Relaxed structures: In0.625Ga0.375As/GaAs0.0625Sb0.9375 on InP(001)

Each layer is strained to the substrate's lattice, and an alloy is one quasirandom cell.

A superlattice of the two layers (As26Ga31In17Sb22), relaxed in r2SCAN:
96
Lattice="8.3226 0 0 0 8.3226 0 0 0 36.6641" pbc="T T T"
In 0.043 4.161 0.705
Ga 4.124 4.161 0.656
In 0.009 0 0.758
In 4.151 0 0.765
As 6.127 4.161 2.089
As 2.205 4.161 2.187
As 2.077 0 2.337
As 6.244 0 2.295
In 2.125 2.126 3.838
In 6.199 2.143 3.763
In 2.125 6.197 3.838
In 6.199 6.18 3.763
As 8.292 2.197 5.314
As 8.292 6.126 5.314
As 4.196 2.084 5.435
As 4.196 6.238 5.435
Ga 4.207 0 6.787
In 8.273 0 6.761
Ga 4.194 4.161 6.776
Ga 8.274 4.161 6.762
As 2.072 4.161 8.029
As 2.182 0 8.139
As 6.233 4.161 8.202
As 6.135 0 8.313
In 2.115 2.123 9.639
Ga 6.2 2.119 9.632
In 2.115 6.2 9.639
Ga 6.2 6.203 9.632
As 8.215 2.088 11.018
As 8.215 6.235 11.018
As 4.263 2.196 11.145
As 4.263 6.127 11.145
In 4.204 0 12.584
In 8.273 0 12.573
Ga 4.224 4.161 12.624
In 8.27 4.161 12.599
As 2.177 4.161 13.997
As 2.074 0 14.079
As 6.153 4.161 14.149
As 6.242 0 14.186
In 2.101 2.104 15.616
In 2.101 6.219 15.616
In 6.225 2.078 15.733
In 6.225 6.245 15.733
As 0.043 2.078 17.238
As 0.043 6.245 17.238
As 4.119 2.063 17.276
As 4.119 6.259 17.276
Ga 0.101 0 18.616
Ga 0.02 4.161 18.566
Ga 4.14 4.161 18.581
Ga 4.066 0 18.658
As 2.074 0 20.117
Sb 6.254 0 20.108
Sb 2.076 4.161 20.147
Sb 6.245 4.161 20.111
Ga 2.078 1.977 21.596
Ga 2.078 6.346 21.596
Ga 6.246 2.078 21.667
Ga 6.246 6.244 21.667
Sb 0.017 2.062 23.205
Sb 4.146 2.061 23.199
Sb 0.017 6.261 23.205
Sb 4.146 6.262 23.199
Ga 4.165 0 24.784
Ga 8.321 0 24.786
Ga 0.016 4.161 24.757
Ga 4.15 4.161 24.756
Sb 2.081 0 26.34
Sb 6.243 0 26.342
Sb 2.081 4.161 26.339
Sb 6.246 4.161 26.339
Ga 2.08 2.08 27.9
Ga 6.247 2.065 27.919
Ga 2.08 6.243 27.9
Ga 6.247 6.257 27.919
Sb 0.016 2.053 29.486
Sb 4.15 2.06 29.471
Sb 0.016 6.27 29.486
Sb 4.15 6.262 29.471
Ga -0.001 4.161 31
Ga 4.165 4.161 30.993
Ga 0.092 0 31.12
Ga 4.077 0 31.083
Sb 2.087 4.161 32.543
As 2.106 0 32.565
Sb 6.224 0 32.59
Sb 6.24 4.161 32.561
Ga 2.106 1.995 34.027
Ga 2.106 6.328 34.027
Ga 6.222 2.091 34.141
Ga 6.222 6.232 34.141
Sb 0.035 2.056 35.599
Sb 0.035 6.267 35.599
Sb 4.13 2.126 35.683
Sb 4.13 6.197 35.683
